Relaxed crystal structures

Sr3PdGe3 (C2/m), relaxed in r2SCAN+rVV10:
{"group": "C2/m", "cell": {"a": 11.377, "b": 4.539, "c": 15.116, "beta": 109.77}, "sites": [["Sr", "4i", 0.0434, 0, 0.2743], ["Sr", "4i", 0.173, 0, 0.5773], ["Sr", "4i", 0.3122, 0, 0.8927], ["Pd", "4i", 0.4084, 0, 0.1255], ["Ge", "4i", 0.0588, 0, 0.9466], ["Ge", "4i", 0.3393, 0, 0.2732], ["Ge", "4i", 0.4666, 0, 0.5746]]}

Sc2NiAl4Ge2 (I4/mmm), relaxed in r2SCAN+rVV10:
{"group": "I4/mmm", "cell": {"a": 4.016, "c": 18.686}, "sites": [["Sc", "4e", 0, 0, 0.1868], ["Ni", "2a", 0, 0, 0], ["Al", "8g", 0, 0.5, 0.07], ["Ge", "4e", 0, 0, 0.3318]]}

Zr2Ge (I4/mcm), relaxed in r2SCAN+rVV10:
{"group": "I4/mcm", "cell": {"a": 6.649, "c": 5.393}, "sites": [["Zr", "8h", 0.1561, 0.6561, 0], ["Ge", "4a", 0, 0, 0.25]]}

Ca3PdGe3 (Cmcm), relaxed in r2SCAN+rVV10:
{"group": "Cmcm", "cell": {"a": 4.247, "b": 10.705, "c": 13.663}, "sites": [["Ca", "4c", 0, 0.0001, 0.25], ["Ca", "8f", 0, 0.285, 0.1018], ["Pd", "4a", 0, 0, 0], ["Ge", "4c", 0, 0.7108, 0.25], ["Ge", "8f", 0, 0.4293, 0.5943]]}

Ca3PdGe3 (C2/m), relaxed in r2SCAN+rVV10:
{"group": "C2/m", "cell": {"a": 10.64, "b": 4.422, "c": 14.461, "beta": 113.32}, "sites": [["Ca", "4i", 0.0123, 0, 0.2687], ["Ca", "4i", 0.1796, 0, 0.5784], ["Ca", "4i", 0.3461, 0, 0.881], ["Pd", "4i", 0.3519, 0, 0.1021], ["Ge", "4i", 0.0912, 0, 0.9604], ["Ge", "4i", 0.3063, 0, 0.2676], ["Ge", "4i", 0.4684, 0, 0.5763]]}
